Relaxed point defects in Nb4WSi3 (I4/mcm)

Each is one defect in a periodic cell, named by the atoms that it adds and removes. Nearby atoms may have rearranged, and its site needn't be the most stable one. Unless it was free, the lattice is the bulk crystal's, which may come from another functional.

One Nb vacancy (Nb39Si30W10), relaxed in r2SCAN:
79
Lattice="9.7478 3.2493 -5.9485 -3.2493 9.7478 -5.9485 -3.2493 9.7478 5.9485" pbc="T T T"
Nb 4.34 11.919 -10.134
Nb 5.389 15.148 -10.129
Nb 7.595 8.644 -7.696
Nb 5.415 10.833 -7.732
Nb 2.168 11.915 -7.72
Nb 4.333 14.073 -7.714
W 6.52 6.514 -5.986
Si 2.398 7.33 -5.98
Si -0.85 8.893 -5.954
Si 5.646 8.905 -5.957
W 3.249 9.737 -5.952
Si 0.859 10.572 -5.96
W 0.049 12.98 -5.976
W 3.251 16.25 -5.981
Si 4.098 18.65 -5.956
Si 2.415 20.353 -5.953
Si 4.099 12.143 -5.943
Si 2.422 13.848 -5.95
Si 5.653 15.404 -5.942
Si 0.813 17.054 -5.95
Nb 5.415 4.342 -4.181
Nb 2.172 5.416 -4.181
Nb -2.166 7.579 -4.174
Nb 4.328 7.582 -4.187
Nb 1.087 8.644 -4.184
Nb 7.541 8.687 -4.175
Nb -1.06 10.794 -4.178
Nb 5.409 10.833 -4.173
Nb 2.159 11.915 -4.175
Nb 4.345 14.083 -4.166
Nb 1.11 15.159 -4.187
Nb -1.091 17.354 -4.197
Nb 2.164 18.402 -4.19
Si -0.092 13.027 -3.081
Si -3.219 16.15 -3.082
Si 3.25 3.248 -2.962
Si 0 6.493 -2.965
Si 6.488 6.503 -2.962
Si 3.241 9.739 -2.966
Si -3.246 9.754 -2.982
Si 3.265 16.242 -2.952
Si -0.003 19.498 -2.98
Nb 1.1 4.349 -1.761
Nb 4.305 5.415 -1.759
Nb 2.167 7.552 -1.759
Nb -1.083 8.659 -1.775
Nb 5.394 8.663 -1.758
Nb 1.084 10.858 -1.783
Nb -2.162 11.901 -1.77
Nb 4.335 11.915 -1.77
Nb -4.351 14.082 -1.768
Nb 2.156 14.057 -1.788
Nb -1.079 15.155 -1.795
Nb 1.086 17.333 -1.789
Nb -2.193 18.391 -1.795
Nb 5.451 15.196 -1.732
W 0.009 0.031 -0.025
W -0.009 6.547 -0.022
Si -2.414 7.36 -0.005
Si 0.852 8.926 -0.018
W 3.258 9.743 -0.002
W -3.251 9.758 -0.018
Si -0.85 10.605 -0.004
Si 2.406 12.151 0
W 0.006 13 0.029
Si -2.397 13.849 -0.026
Si 4.095 13.855 -0.007
Si 0.848 15.397 -0.023
W -3.25 16.248 0.029
Si 0.893 2.495 0.13
Si -0.759 4.146 0.128
Si 2.282 5.525 0.205
Nb -1.08 8.668 1.774
Nb 1.084 10.837 1.769
Nb -2.164 11.921 1.778
Nb -4.33 14.081 1.775
Si -3.247 9.757 2.992
Nb -2.148 7.58 4.166
Nb -1.108 10.846 4.204

One W vacancy (Nb40Si30W9), relaxed in r2SCAN:
79
Lattice="9.7478 3.2493 -5.9485 -3.2493 9.7478 -5.9485 -3.2493 9.7478 5.9485" pbc="T T T"
Nb 4.31 11.892 -10.085
Nb 5.394 15.186 -10.085
Nb 7.589 8.656 -7.715
Nb 5.412 10.825 -7.702
Nb 2.157 11.906 -7.715
Nb 4.326 14.084 -7.702
W 6.509 6.465 -5.948
Si 2.405 7.35 -5.948
Si 5.657 8.883 -5.948
Si -1.024 8.967 -5.948
W 3.24 9.747 -5.948
Si 0.808 10.571 -5.948
Si 4.086 12.15 -5.948
W -0.034 12.987 -5.948
Si 2.385 13.838 -5.948
Si 5.651 15.41 -5.948
W 3.249 16.256 -5.948
Si 0.852 17.09 -5.948
Si 4.073 18.688 -5.948
Si 2.468 20.52 -5.948
Nb 5.441 4.347 -4.196
Nb 2.16 5.42 -4.177
Nb 4.338 7.577 -4.177
Nb 1.057 8.651 -4.196
Nb 7.589 8.656 -4.182
Nb 5.412 10.825 -4.195
Nb 2.157 11.906 -4.182
Nb -2.152 14.054 -4.196
Nb 4.326 14.084 -4.195
Nb 1.079 15.157 -4.177
Nb -1.079 17.335 -4.177
Nb 2.152 18.438 -4.196
Nb -2.144 7.559 -4.136
Nb -1.061 10.853 -4.136
Si 3.259 3.256 -2.995
Si 0.007 6.489 -2.954
Si 6.491 6.508 -2.954
Si 3.24 9.741 -2.995
Si 0.009 13.004 -2.954
Si -3.242 16.237 -2.995
Si 3.242 16.256 -2.995
Si -0.009 19.489 -2.954
Si -3.249 9.748 -2.938
Nb 1.097 4.307 -1.752
Nb 4.328 5.41 -1.771
Nb 2.17 7.587 -1.771
Nb -1.077 8.661 -1.753
Nb 5.401 8.69 -1.752
Nb 1.092 10.838 -1.766
Nb -2.163 11.92 -1.753
Nb 4.31 11.892 -1.812
Nb -4.34 14.089 -1.766
Nb 2.192 14.094 -1.752
Nb -1.089 15.167 -1.771
Nb 5.394 15.186 -1.812
Nb 1.089 17.325 -1.771
Nb -2.192 18.398 -1.752
Si 0.781 2.225 0
Si -0.823 4.057 0
Si 2.398 5.655 0
W 0 6.489 0
Si -2.402 7.335 0
Si 0.865 8.907 0
W -3.249 9.748 0
W 3.283 9.758 0
Si -0.837 10.595 0
Si 2.441 12.174 0
W 0.01 12.997 0
Si 4.274 13.778 0
Si -2.408 13.862 0
Si 0.844 15.395 0
W -3.26 16.28 0
Nb -1.077 8.661 1.753
Nb 1.092 10.838 1.766
Nb -2.163 11.92 1.753
Nb -4.34 14.089 1.766
Si -3.249 9.748 2.938
Nb -2.144 7.559 4.136
Nb -1.061 10.853 4.136

One Si vacancy (Nb40Si29W10), relaxed in r2SCAN:
79
Lattice="9.7478 3.2493 -5.9485 -3.2493 9.7478 -5.9485 -3.2493 9.7478 5.9485" pbc="T T T"
Nb 4.335 11.912 -10.128
Nb 5.424 15.181 -10.126
Si 6.496 13.002 -8.923
Nb 7.577 8.656 -7.722
Nb 5.413 10.832 -7.722
Nb 2.174 11.903 -7.721
Nb 4.333 14.086 -7.718
W 6.506 6.506 -5.948
Si 2.401 7.34 -5.948
Si -0.843 8.898 -5.948
Si 5.653 8.904 -5.948
W 3.249 9.745 -5.948
Si 0.844 10.602 -5.948
Si 4.095 12.154 -5.948
W -0.002 13.022 -5.948
Si 2.384 13.852 -5.948
Si 5.656 15.406 -5.948
W 3.238 16.249 -5.948
Si 0.756 16.997 -5.948
Si 4.097 18.647 -5.948
Si 2.404 20.342 -5.948
Nb 5.413 4.332 -4.171
Nb -2.167 7.583 -4.175
Nb 4.338 7.585 -4.18
Nb 1.083 8.658 -4.171
Nb 7.577 8.656 -4.175
Nb -1.091 10.829 -4.18
Nb 5.413 10.832 -4.175
Nb 2.174 11.903 -4.176
Nb -2.095 14.15 -4.245
Nb 4.333 14.086 -4.179
Nb 1.053 15.154 -4.188
Nb -1.089 17.295 -4.19
Nb 2.148 18.392 -4.207
Nb 2.175 5.423 -4.145
Si 3.25 3.248 -2.953
Si 0.001 6.496 -2.952
Si 6.483 6.496 -2.956
Si 3.249 9.729 -2.953
Si 0.001 12.996 -2.995
Si 6.496 13.002 -2.974
Si -3.248 16.244 -2.996
Si 3.234 16.243 -2.993
Si -0.001 19.476 -2.995
Nb 4.302 5.406 -1.76
Nb 2.16 7.547 -1.759
Nb -1.087 8.67 -1.771
Nb 1.09 10.83 -1.77
Nb -2.16 11.915 -1.776
Nb 4.335 11.912 -1.769
Nb -4.332 14.084 -1.778
Nb 2.164 14.08 -1.778
Nb -1.074 15.171 -1.803
Nb 5.424 15.181 -1.771
Nb 1.088 17.333 -1.769
Nb -2.166 18.406 -1.777
Nb 1.154 4.402 -1.703
Nb 5.398 8.644 -1.742
W 0.006 0.01 0
Si 0.864 2.428 0
Si -0.823 4.119 0
W 0.027 6.498 0
Si -2.393 7.343 0
Si 0.859 8.881 0
W 3.254 9.733 0
W -3.247 9.75 0
Si -0.84 10.596 0
Si 2.404 12.153 0
W 0.001 12.999 0
Si 4.101 13.85 0
Si -2.391 13.857 0
Si 0.846 15.396 0
W -3.247 16.247 0
Nb -1.087 8.67 1.771
Nb 1.09 10.83 1.77
Nb -2.16 11.915 1.776
Nb -4.332 14.084 1.778
Nb -2.167 7.583 4.175
Nb -1.091 10.829 4.18
